Relaxed structures: Pm-3m TmAu(110) on Pm-3m BaSnO3(110)

4 cells of TmAu(110) on 3 of BaSnO3(110), with [001] along [1-11]; the film is strained by +1.8% and +1.8% in the plane and −1.7% along its normal. The learned potential PET-MAD placed the film on the substrate, for up to three pairs of terminations. DFT then relaxed up to 6 Å on each side of the interface, with the rest of the substrate held and the rest of the film rigid, and the same atoms of each slab alone.

The interface (20 Au, 21 Ba, 63 O, 21 Sn and 20 Tm atoms), relaxed in r2SCAN+rVV10:
145
Lattice="4.1233 5.8312 0 -8.2465 5.8312 0 0 0 46.08" pbc="T T F"
O -6.184 4.471 6.854
O -2.061 4.47 6.854
O 2.063 4.471 6.854
Ba -4.122 5.684 7.863
Ba 0.001 5.684 7.863
Ba -4.122 11.515 7.863
O 0.001 2.621 8.006
O -4.122 8.452 8.006
O 0.001 8.452 8.006
Sn -2.06 2.974 8.103
Sn 2.063 2.974 8.103
Sn -2.06 8.805 8.103
O -6.185 7.136 9.302
O -2.061 7.136 9.302
O 2.062 7.136 9.302
O -2.065 4.23 9.675
O 2.058 4.23 9.675
O -2.065 10.061 9.675
O -0.001 0.017 10.933
Sn -6.185 5.826 10.937
O -4.124 5.848 10.933
Sn -2.062 5.826 10.937
O -0.001 5.848 10.933
Sn 2.061 5.826 10.937
Ba -0.002 2.889 10.984
Ba -4.126 8.72 10.984
Ba -0.003 8.72 10.984
O -2.062 1.458 12.406
O -6.185 4.373 12.406
O -2.062 4.373 12.406
O 2.062 4.373 12.406
O -6.185 7.289 12.406
O -2.062 7.289 12.406
Ba 0 0 13.864
O -4.123 2.916 13.864
Sn -2.062 2.916 13.864
O 0 2.916 13.864
Sn 2.062 2.916 13.864
Ba -4.123 5.831 13.864
Ba 0 5.831 13.864
O -4.123 8.747 13.864
Sn -2.062 8.747 13.864
O -2.062 1.458 15.322
O -6.185 4.373 15.322
O -2.062 4.373 15.322
O 2.062 4.373 15.322
O -6.185 7.289 15.322
O -2.062 7.289 15.322
O 0 0 16.78
Ba -4.123 2.916 16.78
Ba 0 2.916 16.78
Sn -6.185 5.831 16.78
O -4.123 5.831 16.78
Sn -2.062 5.831 16.78
O 0 5.831 16.78
Sn 2.062 5.831 16.78
Ba -4.123 8.747 16.78
O -2.062 1.458 18.238
O -6.185 4.373 18.238
O -2.062 4.373 18.238
O 2.062 4.373 18.238
O -6.185 7.289 18.238
O -2.062 7.289 18.238
Ba 0 0 19.695
O -4.123 2.916 19.695
Sn -2.062 2.916 19.695
O 0 2.916 19.695
Sn 2.062 2.916 19.695
Ba -4.123 5.831 19.695
Ba 0 5.831 19.695
O -4.123 8.747 19.695
Sn -2.062 8.747 19.695
O -2.062 1.458 21.153
O -6.185 4.373 21.153
O -2.062 4.373 21.153
O 2.062 4.373 21.153
O -6.185 7.289 21.153
O -2.062 7.289 21.153
O 0.011 5.825 22.549
Ba -4.097 8.757 22.541
O 0.02 0.032 22.57
Ba -4.108 2.905 22.618
Ba -0.016 2.929 22.623
Sn -2.068 5.805 22.592
Sn 2.091 5.85 22.599
Sn -6.208 5.834 22.655
O -4.165 5.766 22.654
O -1.989 1.464 24.039
O -2.12 7.274 23.977
O -1.961 4.328 24.091
O 2.086 4.429 24.096
O -6.215 7.311 24.21
O -2.312 10.268 24.214
Ba -0.025 6.028 25.253
O -4.229 3.126 25.417
Ba -4.019 5.783 25.474
Ba -0.014 0.26 25.633
Sn -5.941 8.882 25.609
Sn -2.115 8.761 25.66
Sn -2.142 3.017 25.784
O 0.372 3.164 26.182
O -1.833 4.845 26.891
O -2.788 10.247 27.254
O 1.075 5.836 27.551
O -4.908 6.772 27.669
Tm -0.17 4.275 28.059
Tm -3.893 8.488 28.207
Tm -5.912 5.401 28.797
Tm 1.593 7.326 28.824
Au 0.384 1.718 29.243
Au -3.098 4.361 29.16
Au -1.254 7.955 29.2
Au 3.08 4.869 29.344
Tm 1.846 3.302 31.331
Tm -2.243 6.222 31.279
Au -1.175 3.359 31.399
Au -3.309 9.041 31.398
Tm -4.32 3.356 31.46
Au 0.818 6.293 31.499
Tm -0.174 0.39 31.562
Au -5.371 6.3 31.585
Tm -2.249 1.867 33.795
Au 0.843 1.867 33.795
Tm -6.373 4.782 33.795
Au -3.28 4.782 33.795
Tm -0.188 4.782 33.795
Au 2.905 4.782 33.795
Tm -4.311 7.698 33.795
Au -1.219 7.698 33.795
Tm -0.191 0.409 36.309
Tm -4.314 3.325 36.309
Tm 1.871 3.325 36.309
Tm -2.252 6.24 36.309
Au -1.221 3.324 36.463
Au -5.345 6.24 36.463
Au 0.84 6.24 36.463
Au -3.283 9.155 36.463
Au 0.837 1.87 38.65
Au -3.286 4.786 38.65
Au 2.899 4.786 38.65
Au -1.225 7.701 38.65
Tm -2.255 1.87 38.915
Tm -6.378 4.785 38.915
Tm -0.193 4.785 38.915
Tm -4.316 7.701 38.915

The strained slab of Pm-3m TmAu(110) alone (20 Au and 20 Tm atoms), relaxed in r2SCAN+rVV10:
40
Lattice="4.1233 5.8312 0 -8.2465 5.8312 0 0 0 24" pbc="T T F"
Tm -2.212 1.942 7.174
Tm -6.337 4.857 7.177
Tm -0.152 4.857 7.175
Tm -4.274 7.774 7.171
Au 0.879 1.943 7.35
Au -3.243 4.855 7.35
Au 2.942 4.857 7.35
Au -1.183 7.776 7.35
Au -1.182 3.396 9.54
Au -5.301 6.322 9.533
Au 0.879 6.318 9.533
Au -3.247 9.224 9.54
Tm -0.149 0.483 9.614
Tm -4.274 3.4 9.615
Tm 1.91 3.4 9.614
Tm -2.211 6.314 9.613
Tm -2.21 1.941 11.989
Au 0.882 1.941 11.989
Tm -6.334 4.856 11.989
Au -3.241 4.856 11.989
Tm -0.149 4.856 11.989
Au 2.944 4.856 11.989
Tm -4.272 7.772 11.989
Au -1.179 7.772 11.989
Tm -0.152 0.483 14.503
Tm -4.275 3.398 14.503
Tm 1.91 3.398 14.503
Tm -2.213 6.314 14.503
Au -1.182 3.398 14.657
Au -5.305 6.314 14.657
Au 0.88 6.314 14.657
Au -3.244 9.229 14.657
Au 0.876 1.944 16.843
Au -3.247 4.86 16.843
Au 2.938 4.86 16.843
Au -1.186 7.775 16.843
Tm -2.216 1.944 17.109
Tm -6.339 4.859 17.109
Tm -0.154 4.859 17.109
Tm -4.277 7.775 17.109
